Relaxed surfaces of LiGeSSe (P21/c)

Miller indices refer to the conventional cell with roughly a = 7.3 Å, b = 6.1 Å, c = 8.3 Å, beta = 98.0°. A slab's termination, or an adsorbate's site, needn't be the most stable one. Unless it was free, the lattice is the bulk crystal's, which may come from another functional.

A (100) slab (8 Ge, 8 Li, 8 S and 8 Se atoms), relaxed in r2SCAN+rVV10:
32
Lattice="6.1747 0 0 0 8.2342 0 0 0 27.1262" pbc="T T F"
S 4.894 0.322 7.376
Li 3.411 2.19 7.366
S 4.368 4.439 7.376
Li 5.851 6.308 7.366
Se 1.137 2.604 8.761
Se 1.95 6.721 8.761
Ge 5.688 0.918 9.294
Ge 3.574 5.035 9.294
Ge 2.591 3.199 10.545
Ge 0.496 7.316 10.545
Se 4.231 1.538 11.072
Se 5.031 5.655 11.072
S 1.75 3.782 12.464
S 1.338 7.899 12.464
Li 0.195 1.941 12.811
Li 2.892 6.058 12.811
Li 3.282 3.294 14.315
Li 5.98 7.411 14.315
S 4.837 1.453 14.662
S 4.425 5.571 14.662
Se 1.143 3.697 16.054
Se 1.944 7.814 16.054
Ge 5.679 2.036 16.581
Ge 3.583 6.153 16.581
Ge 0.487 0.201 17.832
Ge 2.601 4.318 17.832
Se 4.224 2.631 18.365
Se 5.038 6.748 18.365
S 1.28 0.796 19.751
Li 0.323 3.045 19.76
S 1.807 4.913 19.751
Li 2.764 7.162 19.76

A (012) slab (16 Ge, 16 Li, 16 S and 16 Se atoms), relaxed in r2SCAN+rVV10:
64
Lattice="7.3669 0 0 -1.2499 14.7901 0 0 0 28.616" pbc="T T F"
Li 2.461 14.668 7.234
Se 1.975 1.698 7.674
S 5.463 1.473 7.915
Se 6.099 12.968 7.882
S 2.44 12.4 8.093
Ge 0.041 0.575 8.276
Ge 0.617 12.401 9.223
Li 2.118 3.873 9.696
Li 4.205 12.133 9.665
Li 3.708 1.22 9.783
Se 0.192 10.119 9.896
Ge 6.033 3.676 10.141
Ge 0.263 0.415 10.641
S 1.62 6.294 10.679
Se 5.247 7.297 10.826
S 0.924 14.016 10.866
S 4.061 3.276 11.064
Se 0.478 2.592 11.431
Ge -0.386 5.722 11.35
S 3.826 10.485 11.402
Li 2.06 8.676 11.462
Ge 5.786 9.533 11.466
Se 4.496 14.073 11.492
Li 3.384 5.428 12.17
Li 1.184 13.681 13.218
Ge -0.653 9.689 13.715
Se -0.066 5.512 13.786
Ge 4.995 13.469 13.756
Li 3.179 10.555 13.853
S 1.368 8.933 13.976
S 1.841 1.183 14.093
Se -0.534 12.047 14.252
Se 5.401 2.066 14.364
S 3.026 12.93 14.523
S 3.499 5.18 14.64
Li 1.688 3.559 14.763
Se 4.933 8.601 14.83
Ge 7.239 0.644 14.86
Ge 5.52 4.424 14.901
Li 3.684 0.432 15.398
Li 1.483 8.685 16.446
Se 0.372 0.04 17.124
S 1.041 3.628 17.214
Ge 6.448 4.581 17.15
Li 2.808 5.437 17.154
Se 4.389 11.521 17.185
Ge 5.253 8.391 17.266
S 0.806 10.837 17.552
S 3.943 0.097 17.75
Se -0.38 6.816 17.79
S 3.247 7.819 17.937
Ge 4.604 13.698 17.975
Ge 6.201 10.437 18.475
Se 4.675 3.994 18.72
Li 1.159 12.893 18.833
Li 2.75 10.24 18.92
Li 0.662 1.98 18.951
Ge 4.25 1.712 19.393
Ge 4.826 13.538 20.34
S 2.427 1.713 20.523
Se 6.135 1.145 20.734
S -0.596 12.64 20.701
Se 2.892 12.415 20.942
Li 1.156 14.235 21.382

A (111) slab (12 Ge, 12 Li, 12 S and 12 Se atoms), relaxed in r2SCAN+rVV10 with the first 22 atoms held:
48
Lattice="9.6124 0 0 3.0085 9.8427 0 0 0 28.2443" pbc="T T F"
S 8.384 4.634 11.29
Li 8.567 7.187 11.45
Ge 10.445 4.041 11.658
Ge 2.176 5.802 12.673
Li 4.054 2.656 12.881
S 4.236 5.209 13.042
Li 5.291 7.398 13.144
Ge 9.655 0.459 13.293
Se 7.305 0.749 13.419
Se 1.301 2.488 13.388
S 7.623 8.035 13.525
S 4.04 8.989 14.72
Se 10.962 6.432 14.825
Se 7.353 4.694 14.856
Ge 8.611 6.723 14.951
Li 6.372 9.626 15.1
S 4.418 1.973 15.203
Li 4.601 4.526 15.363
Ge 6.479 1.38 15.571
Ge 7.822 3.141 16.586
Li 3.096 9.837 16.794
S 9.882 2.548 16.955
Se 3.421 1.065 7.626
Ge 4.065 3.057 9.017
Li 9.399 5.482 9.232
S 8.237 8.046 9.235
Li 6.581 0.09 9.349
Se 1.595 3.521 9.501
Ge 6.749 9.632 9.537
S 8.673 0.991 9.665
Se 5.011 8.306 10.494
S 4.704 1.484 10.774
Se 11.242 7.421 11.023
Ge 2.974 9.436 11.02
Li 7.44 2.373 11.267
Li 10.827 4.808 16.977
Ge 8.689 7.588 17.224
Se 10.034 9.603 17.221
S 3.951 5.698 17.47
Se 6.652 8.718 17.75
S 9.594 6.191 18.58
Se 7.059 3.661 18.744
Ge 4.914 7.392 18.707
Li 11.686 7.091 18.896
Li 8.868 1.7 19.013
S 3.426 8.978 19.009
Ge 4.589 4.125 19.227
Se 5.233 6.116 20.619

A (110) slab (12 Ge, 12 Li, 12 S and 12 Se atoms), relaxed in r2SCAN+rVV10:
48
Lattice="8.2342 0 0 1.1182 9.5471 0 0 0 27.9545" pbc="T T F"
Se 7.396 6.797 7.287
Se 2.991 7.433 7.395
Ge 1.368 5.747 7.693
Li 7.207 9.491 7.817
S 3.889 0.711 8.538
S 7.916 0.998 8.987
Ge 4.365 8.297 9.176
Ge 6.234 6.707 9.344
Li 2.037 2.036 9.386
Li 7.43 3.359 9.481
S 1.371 4.48 9.49
S 5.521 4.726 9.926
Ge 7.329 0.101 10.894
Li 3.242 5.231 10.907
Se 7.808 7.368 11.034
Se 3.729 7.896 11.451
Se 5.673 1.602 11.754
Se 1.583 2.136 12.284
Li 5.957 4.393 12.303
Ge 2.109 9.388 12.374
S 3.728 4.794 13.326
S 7.839 5.045 13.686
Li 7.446 7.469 13.706
Ge 3.179 2.779 13.938
Ge 5.055 1.215 14.017
Li 1.906 6.072 14.248
S 1.513 8.496 14.268
S 5.624 8.747 14.628
Ge 7.243 4.153 15.58
Se 6.652 1.858 15.67
Li 3.395 9.147 15.652
Se 2.562 2.391 16.201
Se 5.623 5.644 16.504
Se 1.545 6.172 16.921
Li 6.11 8.31 17.047
Ge 0.905 3.892 17.06
S 3.831 8.814 18.029
Li 0.804 0.634 18.474
S 7.982 9.06 18.465
Li 6.197 1.957 18.568
Ge 3.119 6.833 18.61
Ge 4.987 5.244 18.778
S 8.552 2.995 18.968
S 4.345 3.283 19.417
Li 2.146 4.05 20.138
Ge 7.985 7.794 20.262
Se 6.361 6.108 20.559
Se 1.956 6.743 20.668

A (110) slab (12 Ge, 12 Li, 12 S and 12 Se atoms), relaxed in r2SCAN+rVV10:
48
Lattice="8.2342 0 0 1.1182 9.5471 0 0 0 27.9545" pbc="T T F"
Se 7.37 6.791 7.267
Se 2.86 7.608 7.453
Ge 1.369 5.755 7.687
Li 7.227 9.478 7.814
S 3.911 0.707 8.559
S 7.913 1.026 8.987
Ge 4.355 8.296 9.18
Ge 6.219 6.706 9.332
Li 2.053 2.049 9.39
Li 7.443 3.379 9.494
S 1.383 4.502 9.5
S 5.52 4.723 9.923
Ge 7.326 0.114 10.886
Li 3.252 5.23 10.919
Se 7.804 7.381 11.008
Se 3.734 7.889 11.454
Se 5.677 1.613 11.758
Se 1.592 2.132 12.274
Li 5.959 4.396 12.305
Ge 2.108 9.386 12.363
S 3.728 4.795 13.335
S 7.841 5.043 13.695
Li 7.447 7.469 13.69
Ge 3.178 2.777 13.937
Ge 5.056 1.217 14.018
Li 1.905 6.071 14.264
S 1.511 8.498 14.259
S 5.625 8.746 14.619
Ge 7.245 4.155 15.591
Li 3.394 9.144 15.649
Se 6.642 1.862 15.68
Se 2.557 2.38 16.197
Se 5.619 5.652 16.501
Se 1.548 6.16 16.946
Li 6.1 8.311 17.035
Ge 0.908 3.879 17.068
S 3.832 8.817 18.031
Li 0.791 0.615 18.46
S 7.97 9.038 18.454
Li 6.182 1.945 18.565
Ge 3.134 6.834 18.622
Ge 4.997 5.244 18.775
S 8.556 2.968 18.967
S 4.323 3.287 19.395
Li 2.125 4.062 20.141
Ge 7.983 7.786 20.267
Se 6.493 5.932 20.502
Se 1.983 6.75 20.688

A (111) slab (12 Ge, 12 Li, 12 S and 12 Se atoms), relaxed in r2SCAN+rVV10 with the first 16 atoms held:
48
Lattice="9.6124 0 0 3.0085 9.8427 0 0 0 24.784" pbc="T T F"
Ge 6.142 8.463 10.943
Li 8.02 5.317 11.151
S 8.203 7.87 11.312
Li 6.249 0.217 11.414
Ge 4.01 3.12 11.563
Se 1.659 3.41 11.689
Se 5.268 5.149 11.658
S 8.581 0.854 11.795
S 4.998 1.808 12.989
Se 11.319 7.355 13.126
Se 5.316 9.093 13.095
Ge 2.965 9.384 13.221
Li 7.33 2.445 13.37
S 8.384 4.634 13.472
Li 8.567 7.187 13.633
Ge 10.445 4.041 13.841
Ge 6.827 0.925 6.948
Se 9.335 7.925 6.856
S 9.027 0.689 7.449
Li 11.863 8.151 7.409
Li 10.257 2.73 7.808
Se 5.934 6.34 7.792
S 2.926 3.568 7.947
Ge 8.238 6.499 8.21
S 9.079 4.744 9.098
Se 2.686 0.201 9.219
Se 6.267 1.775 9.178
Ge 3.958 2.239 9.309
Li 1.837 5.091 9.547
S 2.801 7.291 9.565
Li 9.571 0.03 9.733
Ge 4.858 6.686 9.913
Ge 2.117 5.818 14.871
Li 4.007 2.631 15.051
S 4.174 5.212 15.219
Li 5.138 7.413 15.237
Ge 9.621 0.422 15.475
Se 7.312 0.886 15.606
Se 1.28 2.46 15.565
S 7.508 7.76 15.686
Ge 8.349 6.005 16.574
S 4.049 8.936 16.837
Se 10.653 6.164 16.992
Li 6.33 9.774 16.976
S 4.551 1.972 17.335
Li 4.724 4.353 17.375
Ge 6.752 1.736 17.836
Se 7.253 4.579 17.928

A (001) slab (8 Ge, 8 Li, 8 S and 8 Se atoms), relaxed in r2SCAN+rVV10:
32
Lattice="6.1747 0 0 0 7.3669 0 0 0 28.8768" pbc="T T F"
S 1.631 3.225 7.242
Ge 2.603 1.3 7.262
Se 1.122 6.743 7.559
Li 2.765 4.895 8.555
Li 0.044 3.065 9.011
Se 4.152 1.402 9.141
Ge 5.686 6.981 9.325
S 4.884 4.98 9.698
S 1.333 2.507 11.166
Ge 0.491 0.51 11.371
Se 1.946 6.018 11.695
Li 5.995 4.279 11.892
Li 2.918 2.507 12.987
Se 5.052 0.755 13.127
Ge 3.585 6.285 13.424
S 4.411 4.296 13.719
S 1.764 1.821 15.157
Ge 2.589 7.199 15.453
Se 1.122 5.362 15.749
Li 3.257 3.61 15.89
Li 0.179 1.838 16.985
Se 4.228 0.099 17.182
Ge 5.684 5.607 17.506
S 4.842 3.61 17.711
S 1.291 1.137 19.179
Ge 0.489 6.503 19.551
Se 2.023 4.715 19.736
Li 6.131 3.052 19.866
Li 3.41 1.222 20.322
Se 5.053 6.74 21.317
S 4.544 2.892 21.635
Ge 3.571 4.817 21.614

A (100) slab (12 Ge, 12 Li, 12 S and 12 Se atoms), relaxed in r2SCAN+rVV10 with the first 20 atoms held:
48
Lattice="6.1747 0 0 0 8.2342 0 0 0 34.4077" pbc="T T F"
Li 0.208 1.932 12.815
Li 2.88 6.049 12.815
Li 3.295 3.303 14.311
Li 5.967 7.42 14.311
S 4.851 1.467 14.666
S 4.411 5.585 14.666
Se 1.133 3.718 16.048
Se 1.954 7.835 16.048
Ge 5.685 2.049 16.589
Ge 3.577 6.166 16.589
Ge 0.489 0.187 17.819
Ge 2.598 4.304 17.819
Se 4.221 2.636 18.36
Se 5.041 6.753 18.36
S 1.324 0.769 19.742
S 1.764 4.886 19.742
Li 0.208 3.051 20.096
Li 2.88 7.168 20.096
Li 5.967 0.304 21.593
Li 3.295 4.421 21.593
S 4.894 0.322 7.376
Li 3.411 2.19 7.366
S 4.368 4.439 7.376
Li 5.851 6.308 7.366
Se 1.137 2.604 8.761
Se 1.95 6.721 8.761
Ge 5.688 0.918 9.294
Ge 3.574 5.035 9.294
Ge 2.591 3.199 10.545
Ge 0.496 7.316 10.545
Se 4.231 1.538 11.072
Se 5.031 5.655 11.072
S 1.75 3.782 12.464
S 1.338 7.899 12.464
S 4.837 2.572 21.944
S 4.425 6.689 21.944
Se 1.944 0.698 23.335
Se 1.143 4.815 23.335
Ge 5.679 3.154 23.863
Ge 3.583 7.271 23.863
Ge 0.487 1.319 25.113
Ge 2.601 5.436 25.113
Se 4.224 3.749 25.647
Se 5.038 7.866 25.647
Li 2.764 0.046 27.042
S 1.28 1.914 27.032
Li 0.323 4.163 27.042
S 1.807 6.032 27.032
